Relaxed structures: Fm-3m Ni(100) on Fm-3m NaF(100)

8 cells of Ni(100) on 5 of NaF(100), with [010] along [01-3]; the film is strained by +3.6% and +3.6% in the plane and −4.0% along its normal. The learned potential PET-MAD placed the film on the substrate, for up to three pairs of terminations. DFT then relaxed up to 6 Å on each side of the interface, with the rest of the substrate held and the rest of the film rigid, and the same atoms of each slab alone.

The interface (F40Na40Ni56), relaxed in r2SCAN+rVV10:
136
Lattice="3.2144 6.4288 0 -6.4288 3.2144 0 0 0 43.2" pbc="T T F"
F -6.427 3.213 7.221
F -3.212 3.213 7.221
F 0.002 3.213 7.221
F -3.212 6.427 7.221
F 0.002 6.427 7.221
Na -1.607 1.605 7.258
Na -4.821 4.819 7.258
Na -1.607 4.819 7.258
Na 1.608 4.819 7.258
Na -1.607 8.033 7.258
F -1.6 1.611 9.538
Na -6.423 3.217 9.532
Na -3.209 3.217 9.532
Na 0.006 3.217 9.532
F -4.814 4.825 9.538
F -1.6 4.825 9.538
F 1.615 4.825 9.538
Na -3.209 6.432 9.532
Na 0.006 6.432 9.532
F -1.6 8.04 9.538
F 0 0 11.826
Na -1.607 1.607 11.826
F -3.214 3.214 11.826
F 0 3.214 11.826
Na -4.822 4.822 11.826
Na -1.607 4.822 11.826
Na 1.607 4.822 11.826
F -3.214 6.429 11.826
F 0 6.429 11.826
Na -1.607 8.036 11.826
Na 0 0 14.099
F -1.607 1.607 14.099
Na -3.214 3.214 14.099
Na 0 3.214 14.099
F -4.822 4.822 14.099
F -1.607 4.822 14.099
F 1.607 4.822 14.099
Na -3.214 6.429 14.099
Na 0 6.429 14.099
F -1.607 8.036 14.099
F 0 0 16.372
Na -1.607 1.607 16.372
F -3.214 3.214 16.372
F 0 3.214 16.372
Na -4.822 4.822 16.372
Na -1.607 4.822 16.372
Na 1.607 4.822 16.372
F -3.214 6.429 16.372
F 0 6.429 16.372
Na -1.607 8.036 16.372
Na 0 0.004 18.663
F -1.606 1.613 18.656
Na -3.215 3.216 18.663
Na 0.002 3.219 18.663
F -4.821 4.825 18.653
F -1.607 4.821 18.657
F 1.611 4.824 18.657
Na -3.212 6.431 18.664
Na 0.001 6.432 18.654
F -1.61 8.039 18.657
Na -1.613 1.614 20.941
Na -4.82 4.827 20.924
Na -1.598 4.825 20.944
Na 1.61 4.835 20.944
F 0.001 6.434 20.919
Na -1.607 8.034 20.945
F -6.405 3.236 20.959
F -3.23 3.241 20.96
F 0.019 3.198 20.96
F -3.234 6.417 20.961
F -1.564 1.594 23.167
F -1.646 4.848 23.172
F 1.589 4.787 23.17
Na 0.002 6.436 23.23
F -1.586 8.084 23.173
Na -3.166 3.197 23.278
Na -0.044 3.244 23.279
Na 3.193 6.39 23.278
Na -3.19 6.481 23.279
F -4.819 4.825 23.739
Ni -4.818 4.834 25.788
Ni -0.849 0.803 26.078
Ni -4.002 2.366 26.077
Ni -1.603 3.219 26.104
Ni 0.8 4.069 26.079
Ni -2.36 5.643 26.078
Ni -3.21 8.042 26.104
Ni 0.005 6.438 26.156
Ni 0.047 2.405 27.61
Ni -5.608 3.265 27.604
Ni -3.253 4.038 27.605
Ni -4.026 6.393 27.611
Ni -2.404 1.638 27.672
Ni -0.801 4.804 27.663
Ni 1.637 5.63 27.665
Ni -1.628 7.241 27.669
Ni -0.793 0.819 29.317
Ni -4.024 2.425 29.316
Ni -1.604 3.223 29.319
Ni 0.816 4.019 29.316
Ni -4.817 4.827 29.319
Ni -2.412 5.622 29.317
Ni 0.004 6.435 29.317
Ni -3.209 8.045 29.319
Ni -2.406 1.613 30.977
Ni 0.005 2.417 30.977
Ni -5.62 3.22 30.977
Ni -3.21 4.024 30.977
Ni -0.799 4.828 30.977
Ni 1.612 5.631 30.977
Ni -4.013 6.435 30.977
Ni -1.603 7.239 30.977
Ni -0.799 0.81 32.643
Ni -4.013 2.417 32.643
Ni -1.603 3.22 32.643
Ni 0.808 4.024 32.643
Ni -4.817 4.828 32.643
Ni -2.406 5.631 32.643
Ni 0.005 6.435 32.643
Ni -3.21 8.042 32.643
Ni -2.406 1.613 34.309
Ni 0.005 2.417 34.309
Ni -5.62 3.22 34.309
Ni -3.21 4.024 34.309
Ni -0.799 4.828 34.309
Ni 1.612 5.631 34.309
Ni -4.013 6.435 34.309
Ni -1.603 7.239 34.309
Ni -0.799 0.81 35.975
Ni -4.013 2.417 35.975
Ni -1.603 3.22 35.975
Ni 0.808 4.024 35.975
Ni -4.817 4.828 35.975
Ni -2.406 5.631 35.975
Ni 0.005 6.435 35.975
Ni -3.21 8.042 35.975

The strained slab of Fm-3m Ni(100) alone (Ni56), relaxed in r2SCAN+rVV10:
56
Lattice="3.2144 6.4288 0 -6.4288 3.2144 0 0 0 23.04" pbc="T T F"
Ni -0.798 0.812 6.588
Ni -4.012 2.42 6.588
Ni -1.601 3.223 6.588
Ni 0.809 4.027 6.588
Ni -4.816 4.83 6.588
Ni -2.405 5.634 6.588
Ni 0.006 6.438 6.588
Ni -3.209 8.045 6.588
Ni -2.405 1.616 8.168
Ni 0.006 2.42 8.168
Ni -5.62 3.223 8.168
Ni -3.209 4.027 8.168
Ni -0.798 4.83 8.168
Ni 1.613 5.634 8.168
Ni -4.012 6.438 8.168
Ni -1.602 7.241 8.168
Ni -0.798 0.812 9.858
Ni -4.012 2.42 9.858
Ni -1.601 3.223 9.858
Ni 0.809 4.027 9.858
Ni -4.816 4.83 9.858
Ni -2.405 5.634 9.858
Ni 0.006 6.438 9.858
Ni -3.209 8.045 9.858
Ni -2.405 1.616 11.52
Ni 0.006 2.42 11.52
Ni -5.62 3.223 11.52
Ni -3.209 4.027 11.52
Ni -0.798 4.83 11.52
Ni 1.613 5.634 11.52
Ni -4.012 6.438 11.52
Ni -1.602 7.241 11.52
Ni -0.798 0.812 13.186
Ni -4.012 2.42 13.186
Ni -1.601 3.223 13.186
Ni 0.809 4.027 13.186
Ni -4.816 4.83 13.186
Ni -2.405 5.634 13.186
Ni 0.006 6.438 13.186
Ni -3.209 8.045 13.186
Ni -2.405 1.616 14.852
Ni 0.006 2.42 14.852
Ni -5.62 3.223 14.852
Ni -3.209 4.027 14.852
Ni -0.798 4.83 14.852
Ni 1.613 5.634 14.852
Ni -4.012 6.438 14.852
Ni -1.602 7.241 14.852
Ni -0.798 0.812 16.517
Ni -4.012 2.42 16.517
Ni -1.601 3.223 16.517
Ni 0.809 4.027 16.517
Ni -4.816 4.83 16.517
Ni -2.405 5.634 16.517
Ni 0.006 6.438 16.517
Ni -3.209 8.045 16.517
